Relaxed point defects in AlSi29C29N (Cm)

Each is one defect in a periodic cell, named by the atoms that it adds and removes. Nearby atoms may have rearranged, and its site needn't be the most stable one. Unless it was free, the lattice is the bulk crystal's, which may come from another functional.

One interstitial N atom (Al3C87N4Si87, charge +3), loosely relaxed in r2SCAN:
181
Lattice="0 9.2288 0 13.3233 4.6144 0.0046 -0.0052 0 -15.14" pbc="T T T"
N 3.156 7.68 -13.637
C 8.006 4.595 -13.258
C 5.376 6.116 -13.277
C 10.654 6.146 -13.275
C 8.002 7.682 -13.26
C 10.655 9.22 -13.275
C 5.382 9.251 -13.275
C 8.009 10.771 -13.258
C 10.663 12.297 -13.269
C 2.652 1.514 -13.239
C 5.32 3.067 -13.248
C 2.65 4.617 -13.238
C 13.24 4.618 -13.201
C 13.298 7.682 -13.189
C 13.241 10.749 -13.202
C 2.155 7.683 -12.891
Si 1.752 3.063 -12.61
Si 7.106 3.067 -12.622
Si 4.44 4.601 -12.611
Si 9.774 4.601 -12.626
Si 7.157 6.126 -12.622
Si 12.387 6.178 -12.583
Si 4.718 7.684 -12.617
Si 9.767 7.68 -12.627
Si 7.155 9.241 -12.623
Si 12.387 9.182 -12.583
Si 4.442 10.759 -12.612
Si 9.773 10.766 -12.626
Si 12.394 12.3 -12.57
Si 1.567 5.905 -12.474
Si 1.566 9.454 -12.477
C 4.428 7.681 -10.77
C 1.772 3.068 -10.706
C 7.107 3.068 -10.731
C 4.437 4.606 -10.722
C 9.771 4.607 -10.73
C 1.745 6.115 -10.653
C 7.107 6.143 -10.735
C 12.416 6.147 -10.693
C 9.768 7.682 -10.732
C 1.746 9.248 -10.651
C 7.106 9.221 -10.732
C 12.416 9.218 -10.693
C 4.437 10.758 -10.722
C 9.771 10.759 -10.728
C 12.419 12.298 -10.683
Si 2.681 1.557 -10.054
Si 5.34 3.068 -10.094
Si 2.68 4.581 -10.052
Si 7.995 4.603 -10.096
Si 5.334 6.134 -10.095
Si 10.643 6.147 -10.075
Si 2.66 7.685 -10.078
Si 7.993 7.684 -10.097
Si 13.311 7.683 -10.063
Si 5.335 9.232 -10.096
Si 10.641 9.22 -10.077
Si 7.994 10.762 -10.096
Si 10.641 12.298 -10.074
Si 13.275 4.61 -10.034
Si 13.271 10.758 -10.035
C 2.664 1.533 -8.178
C -0.003 3.068 -8.179
C 5.331 3.067 -8.206
C 2.666 4.604 -8.177
C 7.994 4.605 -8.206
C 5.329 6.147 -8.21
C 10.654 6.144 -8.185
C 2.665 7.683 -8.198
C 7.995 7.682 -8.209
C 5.328 9.217 -8.21
C 10.654 9.22 -8.186
C 7.995 10.758 -8.205
C 13.314 10.76 -8.161
C 10.653 12.296 -8.184
C 13.313 13.834 -8.158
Si 7.109 3.066 -7.575
Si 4.449 4.602 -7.569
Si 9.765 4.604 -7.563
Si 1.772 6.142 -7.553
Si 7.111 6.142 -7.581
Si 4.448 7.681 -7.572
Si 9.766 7.68 -7.565
Si 1.771 9.221 -7.553
Si 7.111 9.219 -7.581
Si 4.449 10.759 -7.57
Si 9.765 10.757 -7.563
Si 1.768 3.067 -7.548
Si 12.427 6.147 -7.544
Si 12.426 9.214 -7.545
Si 12.423 12.297 -7.537
C 1.776 3.067 -5.66
C 7.113 3.067 -5.683
C 4.45 4.603 -5.683
C 9.776 4.605 -5.671
C 1.779 6.144 -5.661
C 7.116 6.143 -5.69
C 4.452 7.681 -5.683
C 9.775 7.682 -5.672
C 1.778 9.219 -5.661
C 7.116 9.221 -5.69
C 4.45 10.76 -5.685
C 9.776 10.759 -5.67
C 12.438 6.145 -5.648
C 12.44 9.218 -5.647
C 12.438 12.297 -5.643
Si 2.679 1.532 -5.052
Si 5.34 3.068 -5.055
Si 2.679 4.604 -5.053
Si 7.998 4.605 -5.059
Si 5.345 6.137 -5.07
Si 2.678 7.683 -5.057
Si 7.997 7.683 -5.062
Si 5.344 9.228 -5.07
Si 7.998 10.761 -5.058
Si 0.003 3.068 -5.027
Si 0.002 6.144 -5.034
Si 10.656 6.144 -5.048
Si 0.002 9.222 -5.033
Si 10.656 9.221 -5.048
Si 10.657 12.297 -5.046
C 2.682 1.533 -3.166
C 5.342 3.068 -3.159
C 2.681 4.601 -3.165
C 8.004 4.602 -3.163
C 5.356 6.13 -3.18
C 2.69 7.682 -3.162
C 8.002 7.683 -3.166
C 5.356 9.235 -3.181
C 8.005 10.763 -3.162
C 0.003 3.068 -3.103
C 0.002 6.144 -3.106
C 10.659 6.143 -3.149
C 0.001 9.222 -3.105
C 10.659 9.221 -3.149
C 10.662 12.297 -3.148
Si 1.807 6.131 -2.55
Si 4.506 7.682 -2.604
Si 1.811 3.066 -2.517
Si 7.116 3.068 -2.537
Si 4.459 4.603 -2.538
Si 9.769 4.604 -2.541
Si 7.127 6.14 -2.547
Si 12.414 6.147 -2.531
Si 9.768 7.682 -2.544
Si 1.809 9.233 -2.55
Si 7.127 9.225 -2.547
Si 12.415 9.218 -2.531
Si 4.46 10.76 -2.538
Si 9.769 10.76 -2.541
Si 12.416 12.297 -2.532
C 1.86 6.143 -0.666
N 12.343 6.142 -0.699
C 4.567 7.681 -0.722
C 1.86 9.215 -0.666
N 12.342 9.221 -0.7
N 12.345 12.297 -0.696
C 1.85 3.065 -0.65
C 7.134 3.068 -0.636
C 4.479 4.605 -0.63
C 9.8 4.603 -0.642
C 7.154 6.138 -0.648
C 9.8 7.682 -0.645
C 7.156 9.225 -0.648
C 4.48 10.757 -0.631
C 9.801 10.762 -0.642
Si 2.787 7.68 -0.345
Al 13.314 10.759 -0.052
Si 2.696 1.528 -0.025
Si 5.358 3.067 -0.011
Si 2.694 4.602 -0.025
Si 8.017 4.601 -0.015
Si 5.387 6.129 -0.05
Si 10.654 6.143 -0.029
Si 8.017 7.681 -0.019
Al 13.313 7.681 -0.033
Si 5.389 9.234 -0.049
Si 10.654 9.221 -0.03
Si 8.018 10.764 -0.014
Si 10.657 12.297 -0.023
Al 13.315 13.833 -0.049

One interstitial N atom (Al3C87N4Si87, charge -1), loosely relaxed in r2SCAN:
181
Lattice="0 9.2288 0 13.3233 4.6144 0.0046 -0.0052 0 -15.14" pbc="T T T"
Si 7.95 4.591 -15.125
Si 10.562 6.089 -15.074
Si 5.329 6.16 -15.135
Si 7.992 7.687 -15.13
Si 7.976 10.76 -15.133
Al 13.304 10.768 -15.133
Al 13.294 13.768 -15.08
C 2.644 1.538 -13.253
C 2.646 4.618 -13.252
C 13.279 7.674 -13.277
C 5.312 3.076 -13.241
C 7.972 4.606 -13.231
C 10.622 6.138 -13.211
C 5.317 6.155 -13.237
C 2.651 7.694 -13.244
C 7.981 7.689 -13.234
C 5.317 9.231 -13.239
C 10.65 9.222 -13.249
C 7.982 10.765 -13.237
C 13.297 10.769 -13.169
C 10.657 12.299 -13.25
C 13.298 13.821 -13.138
Si 1.725 3.075 -12.66
Si 4.413 1.54 -12.623
Si 7.083 3.071 -12.611
Si 4.415 4.615 -12.623
Si 9.752 4.6 -12.599
Si 1.751 6.155 -12.621
Si 7.088 6.15 -12.61
Si 12.431 6.154 -12.611
Si 4.42 7.693 -12.618
Si 9.757 7.688 -12.605
Si 1.753 9.228 -12.61
Si 7.089 9.228 -12.612
Si 12.441 9.207 -12.622
Si 9.765 10.76 -12.617
Si 12.432 12.293 -12.568
C 4.428 1.54 -10.722
C 1.759 3.08 -10.731
C 7.093 3.074 -10.715
C 4.43 4.617 -10.723
C 9.757 4.606 -10.704
C 1.769 6.159 -10.713
C 7.096 6.152 -10.713
C 12.415 6.156 -10.698
C 4.43 7.694 -10.717
C 9.758 7.691 -10.71
C 1.77 9.231 -10.704
C 7.095 9.228 -10.715
C 12.419 9.224 -10.705
C 9.761 10.766 -10.717
C 12.41 12.304 -10.676
Si 2.648 1.544 -10.099
Si 5.314 3.078 -10.099
Si 2.649 4.619 -10.103
Si 7.981 4.612 -10.088
Si 13.308 4.619 -10.082
Si 5.316 6.156 -10.095
Si 10.651 6.152 -10.081
Si 2.652 7.695 -10.086
Si 7.984 7.691 -10.088
Si 13.309 7.691 -10.087
Si 5.315 9.232 -10.095
Si 10.652 9.227 -10.086
Si 7.984 10.766 -10.092
Si 13.311 10.766 -10.088
Si 10.648 12.3 -10.07
C 2.657 1.545 -8.198
C 5.321 3.081 -8.202
C 2.661 4.63 -8.203
C 7.983 4.616 -8.192
C 13.31 4.626 -8.176
C 5.323 6.162 -8.198
C 10.648 6.153 -8.18
C 2.654 7.702 -8.184
C 7.987 7.693 -8.191
C 13.318 7.701 -8.182
C 5.322 9.234 -8.197
C 10.646 9.231 -8.189
C 7.986 10.768 -8.194
C 13.315 10.779 -8.188
C 10.646 12.305 -8.175
Si 4.433 1.544 -7.574
Si 1.782 3.091 -7.58
Si 7.095 3.076 -7.571
Si 4.438 4.623 -7.578
Si 9.759 4.614 -7.559
Si 1.764 6.163 -7.563
Si 7.097 6.156 -7.567
Si 4.43 7.698 -7.568
Si 9.763 7.691 -7.558
Si 1.761 9.242 -7.558
Si 7.097 9.23 -7.567
Si 12.427 9.247 -7.569
Si 9.76 10.766 -7.559
Si 12.429 12.314 -7.55
Si 12.428 6.165 -7.548
C 4.443 1.543 -5.681
C 1.806 3.102 -5.703
C 7.1 3.073 -5.675
C 4.457 4.629 -5.687
C 9.759 4.61 -5.665
C 1.767 6.17 -5.663
C 7.107 6.159 -5.671
C 4.436 7.701 -5.673
C 9.77 7.687 -5.657
C 1.757 9.248 -5.653
C 7.103 9.228 -5.67
C 12.426 9.257 -5.689
C 9.764 10.763 -5.663
C 12.429 6.179 -5.634
C 12.427 12.323 -5.644
Si 0.035 3.126 -5.079
Si 2.688 4.644 -5.054
Si 2.666 1.556 -5.049
Si 5.323 3.082 -5.049
Si 7.978 4.612 -5.046
Si 13.303 4.641 -5.001
Si 10.648 6.141 -5.026
Si 5.332 6.167 -5.044
Si 2.657 7.711 -5.037
Si 7.995 7.693 -5.037
Si 5.326 9.236 -5.044
Si 10.666 9.226 -5.043
Si 7.988 10.765 -5.044
Si 13.314 10.781 -5.007
Si 10.648 12.303 -5.036
C 0.292 3.383 -3.29
C 2.691 1.548 -3.169
C 5.324 3.08 -3.153
C 7.94 4.594 -3.151
C 2.77 4.7 -3.181
C 2.66 7.731 -3.154
C 10.669 9.209 -3.15
C 13.282 4.627 -3.077
C 10.551 6.07 -3.135
C 5.357 6.185 -3.15
C 8.005 7.692 -3.139
C 5.34 9.234 -3.149
C 7.988 10.759 -3.147
C 13.307 10.821 -3.088
C 10.631 12.29 -3.13
Si 1.944 3.161 -2.558
Si 7.08 3.059 -2.519
Si 9.679 4.564 -2.517
Si 4.488 4.653 -2.519
Si 1.798 6.181 -2.514
Si 7.109 6.162 -2.516
Si 4.438 7.707 -2.519
Si 9.781 7.67 -2.513
Si 7.106 9.221 -2.518
Si 12.434 9.218 -2.494
Si 1.776 9.267 -2.497
Si 9.761 10.739 -2.525
Si 4.448 10.766 -2.519
Si 12.401 12.297 -2.501
Si 12.194 5.917 -2.326
N 12.778 7.448 -2.213
C 1.869 3.095 -0.695
C 1.834 6.166 -0.654
N 12.306 12.281 -0.678
C 7.09 3.059 -0.623
C 4.473 4.626 -0.623
C 9.711 4.572 -0.616
C 7.116 6.15 -0.618
C 4.461 7.697 -0.624
C 9.793 7.669 -0.611
C 1.812 9.236 -0.642
C 7.115 9.22 -0.621
N 12.301 9.336 -0.647
C 4.458 10.761 -0.625
C 9.756 10.751 -0.626
N 12.186 5.905 -0.526
Al 13.24 7.628 -0.26
Si 2.659 1.552 -0.023
Si 5.318 3.072 0
Si 2.67 4.623 -0.021
Si 2.671 7.699 -0.013
Si 5.332 9.229 0.003
Si 10.653 9.232 0.002
Si 10.626 12.285 -0.003

One interstitial N atom (Al3C87N4Si87, charge -3), loosely relaxed in r2SCAN:
181
Lattice="0 9.2288 0 13.3233 4.6144 0.0046 -0.0052 0 -15.14" pbc="T T T"
Si 2.759 1.595 -15.115
Si 2.761 4.555 -15.115
Si 10.477 12.306 -15.096
C 10.68 6.147 -13.276
C 10.681 9.236 -13.275
C 2.691 1.56 -13.21
C -0.002 3.077 -13.211
C 5.351 3.077 -13.229
C 2.691 4.594 -13.21
C 7.992 4.622 -13.236
C -0.005 6.168 -13.247
C 5.338 6.154 -13.232
C 2.687 7.692 -13.221
C 8.007 7.691 -13.243
C -0.006 9.215 -13.246
C 5.338 9.229 -13.232
C 7.992 10.761 -13.236
C 10.617 12.306 -13.22
Si 1.768 6.153 -12.655
Si 1.768 9.23 -12.654
Si 4.448 1.542 -12.604
Si 1.775 3.077 -12.614
Si 7.112 3.077 -12.61
Si 4.448 4.611 -12.604
Si 9.772 4.622 -12.617
Si 12.468 6.137 -12.64
Si 7.106 6.157 -12.615
Si 4.439 7.691 -12.612
Si 9.797 7.691 -12.646
Si 7.106 9.226 -12.615
Si 12.468 9.246 -12.64
Si 9.772 10.761 -12.617
Si 12.445 12.306 -12.643
C 1.778 3.076 -10.708
C 7.113 3.076 -10.71
C 4.451 4.614 -10.704
C 9.769 4.622 -10.719
C 1.779 6.15 -10.725
C 7.109 6.154 -10.715
C 12.432 6.15 -10.721
C 4.448 7.691 -10.709
C 9.777 7.691 -10.738
C 1.779 9.231 -10.725
C 7.109 9.228 -10.715
C 12.432 9.232 -10.721
C 4.451 10.768 -10.704
C 9.77 10.76 -10.719
C 12.426 12.305 -10.718
Si 2.66 1.537 -10.092
Si -0.001 3.077 -10.108
Si 5.331 3.076 -10.082
Si 2.66 4.616 -10.092
Si 7.998 4.617 -10.09
Si -0.001 6.155 -10.108
Si 5.329 6.153 -10.087
Si 10.667 6.155 -10.1
Si 2.659 7.691 -10.102
Si 8.001 7.691 -10.099
Si -0.001 9.227 -10.108
Si 5.329 9.228 -10.087
Si 10.667 9.228 -10.1
Si 7.998 10.765 -10.09
Si 10.664 12.306 -10.099
C 2.66 1.539 -8.192
C -0.002 3.077 -8.211
C 5.326 3.077 -8.187
C 2.661 4.615 -8.192
C 7.99 4.615 -8.194
C 13.318 4.617 -8.2
C 5.327 6.152 -8.193
C 10.649 6.155 -8.203
C 2.66 7.692 -8.2
C 7.99 7.691 -8.2
C 5.327 9.231 -8.193
C 10.649 9.228 -8.203
C 7.99 10.768 -8.193
C 13.318 10.767 -8.2
C 10.651 12.306 -8.2
Si 4.431 1.538 -7.556
Si 1.769 3.077 -7.556
Si 7.099 3.077 -7.562
Si 4.431 4.616 -7.556
Si 9.769 4.614 -7.567
Si 1.77 6.153 -7.561
Si 7.1 6.153 -7.566
Si 12.431 6.16 -7.578
Si 4.435 7.692 -7.567
Si 9.766 7.691 -7.571
Si 1.77 9.23 -7.56
Si 7.1 9.229 -7.565
Si 12.431 9.223 -7.577
Si 9.769 10.768 -7.566
Si 12.433 12.306 -7.565
C 4.432 1.537 -5.667
C 1.767 3.076 -5.66
C 7.098 3.077 -5.671
C 4.432 4.616 -5.667
C 9.763 4.612 -5.673
C 1.765 6.153 -5.678
C 7.099 6.153 -5.673
C 12.417 6.167 -5.697
C 4.441 7.691 -5.686
C 9.756 7.691 -5.677
C 1.765 9.228 -5.678
C 7.099 9.23 -5.673
C 12.417 9.215 -5.698
C 9.763 10.769 -5.673
C 12.426 12.305 -5.679
Si 10.652 6.153 -5.051
Si 10.653 9.229 -5.051
Si 2.648 1.527 -4.998
Si 5.314 3.077 -5.03
Si 2.648 4.625 -4.998
Si 7.987 4.615 -5.041
Si 13.306 4.632 -5.043
Si 5.317 6.154 -5.035
Si 2.659 7.691 -5.031
Si 7.983 7.692 -5.042
Si 13.314 7.691 -5.029
Si 5.316 9.229 -5.035
Si 13.306 10.749 -5.044
Si 7.987 10.768 -5.041
Si 10.664 12.305 -5.02
C 7.984 4.615 -3.15
C 13.256 4.687 -3.208
C 10.629 6.159 -3.154
C 2.717 7.691 -3.193
C 10.629 9.225 -3.153
C 13.257 10.696 -3.209
C 7.984 10.767 -3.151
C 2.647 1.51 -3.132
C 5.325 3.077 -3.143
C 2.648 4.642 -3.132
C 5.333 6.15 -3.145
C 7.98 7.691 -3.148
C 13.31 7.692 -3.108
C 5.333 9.233 -3.145
C 10.65 12.306 -3.136
Si 12.409 6.154 -2.554
Si 12.411 9.231 -2.554
Si 4.414 1.534 -2.509
Si 1.818 3.077 -2.506
Si 7.096 3.076 -2.519
Si 4.414 4.619 -2.51
Si 9.761 4.601 -2.526
Si 7.095 6.15 -2.52
Si 4.433 7.691 -2.521
Si 9.754 7.692 -2.533
Si 7.095 9.232 -2.52
Si 9.762 10.782 -2.526
Si 1.691 6.304 -2.383
Si 1.69 9.077 -2.384
Si 12.498 12.306 -2.424
N 0.671 7.688 -1.532
N 12.352 6.131 -0.725
N 12.353 9.253 -0.725
C 1.884 3.076 -0.641
C 7.159 3.076 -0.62
C 4.541 4.587 -0.61
C 9.721 4.645 -0.626
C 2.017 6.046 -0.552
C 7.12 6.166 -0.623
C 4.501 7.691 -0.62
C 9.806 7.692 -0.635
C 7.121 9.216 -0.623
C 2.012 9.334 -0.552
C 9.722 10.738 -0.626
C 4.54 10.792 -0.61
N 12.016 12.307 -0.586
Al 0.068 6.324 -0.169
Al 0.066 9.058 -0.169
Al 0.022 3.077 -0.058
Si 5.4 3.075 0.002
Si 7.982 4.639 0.002
Si 10.682 6.134 -0.037
Si 5.347 6.156 0
Si 2.71 7.691 0
Si 8.016 7.691 -0.003
Si 5.348 9.225 0
Si 10.682 9.25 -0.036
Si 7.983 10.744 0.002

One interstitial N atom (Al3C87N4Si87, charge -2, atomic moments summing to 0.7 μB), loosely relaxed in r2SCAN:
181
Lattice="0 9.2288 0 13.3233 4.6144 0.0046 -0.0052 0 -15.14" pbc="T T T"
Si 2.767 4.523 -15.096
Si 7.97 4.636 -15.136
Si 2.712 7.644 -15.128
Si 10.537 12.349 -15.1
C 10.672 6.161 -13.265
C 10.679 9.245 -13.272
C 13.317 10.796 -13.251
C 2.672 1.532 -13.231
C 5.344 3.064 -13.233
C 2.689 4.578 -13.201
C 7.99 4.621 -13.236
C 13.305 4.633 -13.18
C 5.333 6.147 -13.233
C 2.681 7.688 -13.22
C 8.003 7.694 -13.241
C 13.313 7.705 -13.195
C 5.339 9.223 -13.234
C 7.998 10.765 -13.238
C 10.632 12.318 -13.224
Si 1.766 6.145 -12.651
Si 1.77 3.064 -12.611
Si 7.109 3.075 -12.61
Si 4.448 4.601 -12.602
Si 9.769 4.629 -12.612
Si 7.104 6.156 -12.614
Si 12.451 6.168 -12.601
Si 4.44 7.686 -12.609
Si 9.789 7.703 -12.635
Si 1.766 9.224 -12.625
Si 7.107 9.23 -12.614
Si 12.464 9.261 -12.631
Si 4.438 10.761 -12.613
Si 9.775 10.772 -12.615
Si 12.444 12.312 -12.621
C 1.778 3.069 -10.707
C 7.111 3.077 -10.712
C 4.452 4.611 -10.706
C 9.77 4.626 -10.716
C 1.779 6.147 -10.724
C 7.109 6.156 -10.716
C 12.426 6.162 -10.698
C 4.448 7.688 -10.71
C 9.775 7.698 -10.73
C 1.779 9.226 -10.712
C 7.109 9.231 -10.716
C 12.433 9.24 -10.715
C 4.444 10.765 -10.712
C 9.771 10.768 -10.719
C 12.427 12.309 -10.707
Si -0.003 0.004 -10.098
Si 2.661 1.534 -10.087
Si 0 3.084 -10.098
Si 5.33 3.073 -10.085
Si 2.662 4.611 -10.095
Si 7.996 4.618 -10.09
Si 0.001 6.159 -10.1
Si 5.331 6.15 -10.087
Si 10.661 6.161 -10.088
Si 2.661 7.686 -10.097
Si 7.998 7.694 -10.097
Si 5.329 9.228 -10.09
Si 10.666 9.235 -10.096
Si 7.998 10.768 -10.091
Si 10.662 12.311 -10.093
C -0.004 0.007 -8.198
C 2.663 1.537 -8.189
C -0.001 3.082 -8.202
C 5.328 3.073 -8.19
C 2.664 4.611 -8.194
C 7.991 4.616 -8.193
C 5.33 6.15 -8.195
C -0.003 6.157 -8.199
C 10.65 6.159 -8.192
C 2.665 7.691 -8.197
C 7.992 7.693 -8.198
C 5.331 9.232 -8.197
C 10.652 9.232 -8.199
C 7.993 10.769 -8.194
C 10.652 12.31 -8.195
Si 4.434 1.536 -7.559
Si 1.773 3.075 -7.557
Si 7.101 3.077 -7.564
Si 4.436 4.613 -7.562
Si 9.768 4.617 -7.564
Si 1.776 6.151 -7.568
Si 7.103 6.154 -7.567
Si 12.432 6.164 -7.571
Si 4.443 7.691 -7.573
Si 9.766 7.696 -7.567
Si 1.772 9.228 -7.561
Si 7.103 9.231 -7.568
Si 12.433 9.229 -7.575
Si 9.769 10.772 -7.565
Si 12.433 12.312 -7.567
C 1.771 3.071 -5.66
C 7.102 3.077 -5.67
C 4.438 4.611 -5.671
C 9.766 4.617 -5.667
C 1.777 6.148 -5.686
C 7.104 6.153 -5.673
C 12.421 6.17 -5.684
C 4.454 7.688 -5.694
C 9.761 7.697 -5.672
C 1.766 9.22 -5.673
C 7.105 9.232 -5.674
C 12.424 9.223 -5.689
C 4.435 10.762 -5.668
C 9.769 10.775 -5.669
C 12.431 12.314 -5.678
Si -0.003 6.151 -5.068
Si 2.652 1.52 -5.011
Si 5.319 3.071 -5.035
Si 2.658 4.615 -5.017
Si 7.989 4.615 -5.042
Si 13.306 4.636 -5.04
Si 5.324 6.149 -5.04
Si 10.652 6.16 -5.047
Si 2.678 7.681 -5.049
Si 7.986 7.693 -5.044
Si 13.318 7.698 -5.029
Si 5.325 9.226 -5.042
Si 10.656 9.235 -5.049
Si 7.992 10.77 -5.043
Si 10.666 12.311 -5.027
C 13.248 4.706 -3.183
C 2.751 7.67 -3.212
C 5.345 9.23 -3.15
C 10.629 9.233 -3.151
C 13.252 10.689 -3.229
C 2.64 1.486 -3.136
C 5.326 3.062 -3.145
C 2.666 4.605 -3.143
C 7.983 4.615 -3.148
C 5.338 6.14 -3.146
C 10.627 6.17 -3.146
C 7.979 7.693 -3.148
C 13.311 7.704 -3.106
C 7.993 10.77 -3.15
C 10.648 12.318 -3.132
Si 12.404 9.237 -2.55
Si 1.811 3.055 -2.505
Si 7.098 3.072 -2.52
Si 4.434 4.601 -2.509
Si 9.753 4.617 -2.522
Si 7.098 6.151 -2.52
Si 12.399 6.184 -2.544
Si 4.457 7.689 -2.528
Si 9.747 7.703 -2.531
Si 1.693 9.058 -2.464
Si 7.102 9.236 -2.521
Si 4.414 10.746 -2.517
Si 9.765 10.788 -2.525
Si 12.451 12.358 -2.452
Si 1.8 6.208 -2.417
N 0.675 7.419 -1.758
N 12.326 6.196 -0.706
N 12.352 9.288 -0.727
C 1.867 3.044 -0.641
C 7.144 3.069 -0.622
C 4.537 4.569 -0.613
C 9.724 4.661 -0.623
C 7.116 6.168 -0.623
C 4.498 7.688 -0.624
C 9.793 7.72 -0.633
C 1.86 9.209 -0.598
C 7.127 9.23 -0.623
C 4.486 10.752 -0.615
C 9.761 10.781 -0.624
N 12.115 12.434 -0.585
C 2.047 6.018 -0.546
Al 0.087 6.315 -0.191
Si 2.692 1.515 -0.002
Si 5.376 3.049 0.002
Al 0.01 3.127 -0.041
Al 13.282 4.62 -0.023
Si 5.343 6.145 0.002
Si 10.651 6.173 -0.021
Si 8.006 7.7 0.001
Si 5.35 9.218 0.001
Si 10.68 9.271 -0.028
Si 8.001 10.759 0.004

One interstitial C atom (Al3C88N3Si87, charge +2), loosely relaxed in r2SCAN:
181
Lattice="0 9.2288 0 13.3233 4.6144 0.0046 -0.0052 0 -15.14" pbc="T T T"
C 0.56 9.198 -13.511
C 2.731 1.583 -13.258
C 10.58 6.191 -13.268
C 2.745 7.637 -13.256
C 10.657 9.231 -13.261
C 10.588 12.274 -13.269
C 5.346 3.092 -13.246
C 2.649 4.612 -13.24
C 7.992 4.615 -13.243
C 5.351 6.133 -13.245
C 7.964 7.701 -13.246
C 13.292 7.686 -13.184
C 5.327 9.228 -13.243
C 7.967 10.761 -13.246
C 13.297 10.778 -13.184
C 12.737 4.63 -12.986
Si 4.493 1.565 -12.612
Si 1.767 3.075 -12.602
Si 7.104 3.084 -12.61
Si 4.436 4.614 -12.614
Si 9.738 4.618 -12.611
Si 7.106 6.146 -12.61
Si 1.772 6.15 -12.602
Si 4.501 7.659 -12.611
Si 9.711 7.725 -12.618
Si 2.116 9.219 -12.571
Si 7.085 9.23 -12.611
Si 12.431 9.232 -12.584
Si 9.716 10.738 -12.617
Si 12.243 6.363 -12.493
Si 12.253 12.106 -12.494
C 4.446 1.541 -10.717
C 1.772 3.075 -10.704
C 7.106 3.077 -10.717
C 4.438 4.614 -10.718
C 9.768 4.615 -10.716
C 1.774 6.153 -10.704
C 7.107 6.152 -10.717
C 12.408 6.17 -10.662
C 4.448 7.686 -10.716
C 9.762 7.695 -10.72
C 1.796 9.227 -10.73
C 7.101 9.229 -10.718
C 12.423 9.23 -10.688
C 9.763 10.766 -10.72
C 12.409 12.291 -10.663
Si 0.001 0.002 -10.095
Si 2.675 1.552 -10.073
Si 0.005 3.094 -10.056
Si 5.33 3.081 -10.086
Si 2.668 4.614 -10.08
Si 7.984 4.615 -10.085
Si 0.006 6.138 -10.057
Si 5.331 6.147 -10.085
Si 10.625 6.155 -10.053
Si 2.677 7.676 -10.072
Si 7.982 7.693 -10.085
Si 5.329 9.229 -10.084
Si 10.649 9.23 -10.071
Si 7.982 10.766 -10.085
Si 10.626 12.305 -10.053
C 0.001 0.002 -8.2
C 2.662 1.539 -8.185
C -0.004 3.079 -8.171
C 5.327 3.079 -8.195
C 2.662 4.615 -8.186
C 7.99 4.615 -8.193
C -0.004 6.152 -8.172
C 5.327 6.151 -8.195
C 10.649 6.153 -8.17
C 2.663 7.692 -8.184
C 7.989 7.691 -8.193
C 5.326 9.229 -8.195
C 10.652 9.23 -8.179
C 7.989 10.767 -8.193
C 10.649 12.306 -8.17
Si 4.445 1.539 -7.567
Si 1.776 3.08 -7.555
Si 7.1 3.076 -7.567
Si 4.441 4.615 -7.564
Si 9.756 4.615 -7.553
Si 1.776 6.151 -7.555
Si 7.1 6.153 -7.566
Si 12.433 6.152 -7.553
Si 4.445 7.69 -7.566
Si 9.758 7.695 -7.556
Si 1.776 9.23 -7.559
Si 7.1 9.229 -7.567
Si 9.759 10.764 -7.557
Si 12.433 12.308 -7.553
Si 12.428 9.23 -7.546
C 1.772 3.078 -5.661
C 7.104 3.077 -5.673
C 4.441 4.614 -5.672
C 9.764 4.615 -5.662
C 1.772 6.151 -5.661
C 7.105 6.152 -5.673
C 4.445 7.69 -5.676
C 9.765 7.692 -5.663
C 1.772 9.229 -5.658
C 7.104 9.229 -5.674
C 4.444 10.768 -5.677
C 9.765 10.766 -5.664
C 12.434 6.151 -5.645
C 12.431 9.229 -5.647
C 12.434 12.308 -5.645
Si 2.674 1.544 -5.054
Si 10.646 6.154 -5.051
Si 2.674 7.685 -5.054
Si 10.646 12.304 -5.051
Si 0.001 0.001 -5.031
Si 0.001 3.08 -5.034
Si 5.329 3.078 -5.048
Si 2.67 4.615 -5.043
Si 7.984 4.615 -5.047
Si 0.001 6.15 -5.035
Si 5.329 6.151 -5.047
Si 7.984 7.691 -5.048
Si 5.329 9.229 -5.05
Si 10.65 9.229 -5.045
Si 7.984 10.767 -5.048
C 2.678 1.549 -3.171
C 5.334 3.081 -3.153
C 2.669 4.615 -3.157
C 7.991 4.615 -3.15
C 5.334 6.149 -3.153
C 2.678 7.681 -3.171
C 7.986 7.692 -3.152
C 5.331 9.23 -3.155
C 7.986 10.767 -3.152
C 13.319 4.616 -3.065
C 10.641 6.155 -3.149
C 13.317 7.697 -3.102
C 10.648 9.23 -3.144
C 13.318 10.763 -3.103
C 10.641 12.304 -3.149
Si 12.392 6.178 -2.554
Si 1.847 9.23 -2.554
Si 12.392 12.281 -2.555
Si 1.806 3.078 -2.514
Si 7.103 3.078 -2.527
Si 4.447 4.615 -2.52
Si 9.753 4.615 -2.535
Si 1.806 6.152 -2.514
Si 7.104 6.152 -2.527
Si 4.458 7.687 -2.529
Si 9.749 7.696 -2.537
Si 7.101 9.23 -2.529
Si 12.405 9.23 -2.526
Si 4.458 10.771 -2.529
Si 9.748 10.763 -2.537
N 12.32 6.165 -0.702
C 1.92 9.229 -0.695
N 12.328 9.229 -0.692
N 12.319 12.291 -0.706
C 1.84 3.073 -0.65
C 7.13 3.08 -0.629
C 4.47 4.614 -0.622
C 9.787 4.615 -0.631
C 1.84 6.154 -0.649
C 7.131 6.15 -0.629
C 4.493 7.685 -0.634
C 9.779 7.696 -0.639
C 7.125 9.23 -0.632
C 4.491 10.772 -0.634
C 9.779 10.764 -0.639
Al 0.021 9.227 -0.395
Si 2.72 1.555 -0.034
Si 5.354 3.082 -0.005
Si 2.684 4.613 -0.01
Si 7.997 4.615 0.002
Si 5.355 6.146 -0.004
Si 10.627 6.163 -0.023
Si 2.723 7.672 -0.033
Si 7.989 7.694 -0.002
Al 13.312 7.695 -0.025
Si 5.351 9.228 -0.006
Si 10.641 9.23 -0.018
Si 7.989 10.766 -0.002
Al 13.313 10.764 -0.025
Si 10.628 12.297 -0.025
